Relaxed crystal structures

Sm(CN2)Cl (P21/m), relaxed in r2SCAN:
{"group": "P2_1/m", "cell": {"a": 5.316, "b": 3.816, "c": 7.431, "beta": 99.05}, "sites": [["Sm", "2e", 0.1656, 0.25, 0.2351], ["C", "2e", 0.3502, 0.25, 0.8583], ["N", "2e", 0.1251, 0.25, 0.8832], ["N", "2e", 0.571, 0.25, 0.8376], ["Cl", "2e", 0.7499, 0.25, 0.4634]]}

Ge(CN2)2 (P-4n2), relaxed in r2SCAN:
{"group": "P-4n2", "cell": {"a": 6.929, "c": 4.804}, "sites": [["Ge", "2a", 0, 0, 0], ["C", "4f", 0.319, 0.181, 0.25], ["N", "8i", 0.2044, 0.0502, 0.2216]]}

Si(CN2)2 (P-4n2), relaxed in r2SCAN:
{"group": "P-4n2", "cell": {"a": 6.848, "c": 5.222}, "sites": [["Si", "2a", 0, 0, 0], ["C", "4f", 0.3014, 0.1986, 0.25], ["N", "8i", 0.1864, 0.0742, 0.1876]]}

B9C2N9 (Pm), relaxed in r2SCAN:
{"group": "Pm", "cell": {"a": 12.973, "b": 12.484, "c": 3.745, "beta": 112.9}, "sites": [["C", "1a", 0.1087, 0, 0], ["N", "1a", 0.2184, 0, 0.0024], ["B", "1a", 0.4435, 0, -0.001], ["N", "1a", 0.5545, 0, -0.0026], ["B", "1a", 0.7752, 0, -0.0036], ["C", "1a", 0.8911, 0, -0.0066], ["C", "2c", 0.055, 0.0979, -0.0007], ["B", "2c", 0.2761, 0.1002, 0.0006], ["N", "2c", 0.3876, 0.0996, -0.0009], ["B", "2c", 0.6101, 0.1001, -0.0028], ["N", "2c", 0.7207, 0.1, -0.0046], ["C", "2c", 0.9462, 0.0972, -0.004], ["B", "2c", 0.1131, 0.2023, -0.0006], ["N", "2c", 0.2238, 0.2013, 0.0008], ["B", "2c", 0.444, 0.1997, -0.0015], ["N", "2c", 0.5551, 0.2, -0.0029], ["B", "2c", 0.7789, 0.1978, -0.0039], ["N", "2c", 0.8914, 0.1959, -0.0046], ["N", "2c", 0.0567, 0.3012, -0.0029], ["B", "2c", 0.2793, 0.3008, -0.0008], ["N", "2c", 0.39, 0.3004, -0.0019], ["B", "2c", 0.6123, 0.2993, -0.0029], ["N", "2c", 0.7239, 0.2988, -0.0038], ["B", "2c", 0.9461, 0.2983, -0.0033], ["B", "2c", 0.1121, 0.4007, -0.0026], ["N", "2c", 0.2233, 0.4004, -0.0024], ["B", "2c", 0.4461, 0.4, -0.0021], ["N", "2c", 0.5572, 0.3998, -0.0031], ["B", "2c", 0.7789, 0.3994, -0.0035], ["N", "2c", 0.8898, 0.3988, -0.004], ["N", "1b", 0.0561, 0.5, -0.0037], ["B", "1b", 0.2793, 0.5, -0.0021], ["N", "1b", 0.3905, 0.5, -0.0025], ["B", "1b", 0.6127, 0.5, -0.003], ["N", "1b", 0.7237, 0.5, -0.0038], ["B", "1b", 0.9451, 0.5, -0.0035]]}

CsInRu(CN)6 (F-43m), relaxed in r2SCAN:
{"group": "F-43m", "cell": {"a": 10.738}, "sites": [["Ru", "4a", 0, 0, 0], ["In", "4b", 0.5, 0.5, 0.5], ["Cs", "4c", 0.25, 0.25, 0.25], ["C", "24f", 0.187, 0, 0], ["N", "24f", 0.2955, 0, 0]]}

HfRu(CN)6 (Fm-3m), relaxed in r2SCAN:
{"group": "Fm-3m", "cell": {"a": 10.641}, "sites": [["Ru", "4a", 0, 0, 0], ["Hf", "4b", 0.5, 0.5, 0.5], ["C", "24e", 0.1881, 0, 0], ["N", "24e", 0.2979, 0, 0]]}

CsScRu(CN)6 (F-43m), relaxed in r2SCAN:
{"group": "F-43m", "cell": {"a": 10.706}, "sites": [["Ru", "4a", 0, 0, 0], ["Sc", "4b", 0.5, 0.5, 0.5], ["Cs", "4c", 0.25, 0.25, 0.25], ["C", "24f", 0.1875, 0, 0], ["N", "24f", 0.2965, 0, 0]]}

CsRu(CN)3 (Fm-3m), no spin, relaxed in r2SCAN:
{"group": "Fm-3m", "cell": {"a": 10.393}, "sites": [["Ru", "4a", 0, 0, 0], ["Ru", "4b", 0.5, 0.5, 0.5], ["Cs", "8c", 0.25, 0.25, 0.25], ["C", "24e", 0.194, 0, 0], ["N", "24e", 0.3065, 0, 0]]}

Ru(N2)2(CN)2 (Fmm2), relaxed in r2SCAN:
{"group": "Fmm2", "cell": {"a": 10.996, "b": 7.348, "c": 7.415}, "sites": [["Ru", "4a", 0, 0, 0], ["C", "8c", 0, 0.1904, 0.1888], ["N", "8c", 0, 0.3022, 0.2993], ["N", "8d", 0.1774, 0, -0.0023], ["N", "8d", 0.278, 0, -0.0061]]}

BaCN2 (I4/mcm), relaxed in HSEsol:
{"group": "I4/mcm", "cell": {"a": 5.962, "c": 7.091}, "sites": [["Ba", "4a", 0, 0, 0.25], ["C", "4d", 0, 0.5, 0], ["N", "8h", 0.1454, 0.6454, 0]]}

SrCN2 (I4/mcm), relaxed in HSEsol:
{"group": "I4/mcm", "cell": {"a": 5.715, "c": 6.622}, "sites": [["Sr", "4a", 0, 0, 0.25], ["C", "4d", 0, 0.5, 0], ["N", "8h", 0.1514, 0.6514, 0]]}

BaCN2 (R-3m), relaxed in HSEsol:
{"group": "R-3m", "cell": {"a": 4.255, "c": 15.197}, "sites": [["Ba", "3a", 0, 0, 0], ["C", "3b", 0, 0, 0.5], ["N", "6c", 0, 0, 0.4194]]}

SrCN2 (R-3m), relaxed in HSEsol:
{"group": "R-3m", "cell": {"a": 3.939, "c": 14.972}, "sites": [["Sr", "3a", 0, 0, 0], ["C", "3b", 0, 0, 0.5], ["N", "6c", 0, 0, 0.4183]]}

SrCN2 (P63/mmc), relaxed in r2SCAN:
{"group": "P6_3/mmc", "cell": {"a": 3.968, "c": 10.082}, "sites": [["Sr", "2a", 0, 0, 0], ["C", "2c", "1/3", "2/3", 0.25], ["N", "4f", "1/3", "2/3", 0.1281]]}

BaSr(CN2)2 (R-3m), relaxed in HSEsol:
{"group": "R-3m", "cell": {"a": 4.091, "c": 30.317}, "sites": [["Ba", "3a", 0, 0, 0], ["Sr", "3b", 0, 0, 0.5], ["C", "6c", 0, 0, 0.2469], ["N", "6c", 0, 0, 0.2873], ["N", "6c", 0, 0, 0.2065]]}

BaCN2 (R-3c), no spin, relaxed in r2SCAN:
{"group": "R-3c", "cell": {"a": 14.88, "c": 7.521}, "sites": [["Ba", "18e", 0.2084, 0, 0.25], ["C", "18e", 0.783, 0, 0.25], ["N", "36f", 0.2392, 0.1927, 0.107]]}

SrCN2 (R-3c), no spin, relaxed in r2SCAN:
{"group": "R-3c", "cell": {"a": 14.303, "c": 7.057}, "sites": [["Sr", "18e", 0.2126, 0, 0.25], ["C", "18e", 0.785, 0, 0.25], ["N", "36f", 0.2406, 0.1882, 0.1021]]}

BaCN2 (R3c), relaxed in r2SCAN:
{"group": "R3c", "cell": {"a": 14.878, "c": 7.446}, "sites": [["Ba", "18b", 0.0145, 0.2139, 0], ["C", "18b", 0.1183, 0.4498, 0.1687], ["N", "18b", 0.0433, 0.2574, 0.642], ["N", "18b", 0.1618, 0.4514, 0.027]]}
